Relaxed crystal structures

LiNbAl2 (I4/mmm), relaxed in r2SCAN:
{"group": "I4/mmm", "cell": {"a": 4.012, "c": 7.991}, "sites": [["Nb", "2a", 0, 0, 0], ["Li", "2b", 0, 0, 0.5], ["Al", "4d", 0, 0.5, 0.25]]}

LiNbCo2 (I4/mmm), relaxed in r2SCAN:
{"group": "I4/mmm", "cell": {"a": 4.21, "c": 5.73}, "sites": [["Nb", "2a", 0, 0, 0], ["Li", "2b", 0, 0, 0.5], ["Co", "4d", 0, 0.5, 0.25]]}

LiNbCo2 (Fm-3m), no spin, relaxed in r2SCAN:
{"group": "Fm-3m", "cell": {"a": 5.794}, "sites": [["Li", "4a", 0, 0, 0], ["Nb", "4b", 0.5, 0.5, 0.5], ["Co", "8c", 0.25, 0.25, 0.25]]}

LiNbRu2 (Fm-3m), relaxed in r2SCAN:
{"group": "Fm-3m", "cell": {"a": 6.075}, "sites": [["Li", "4a", 0, 0, 0], ["Nb", "4b", 0.5, 0.5, 0.5], ["Ru", "8c", 0.25, 0.25, 0.25]]}

LiNbSi2 (I4/mmm), relaxed in r2SCAN:
{"group": "I4/mmm", "cell": {"a": 3.712, "c": 7.941}, "sites": [["Nb", "2a", 0, 0, 0], ["Li", "2b", 0, 0, 0.5], ["Si", "4d", 0, 0.5, 0.25]]}
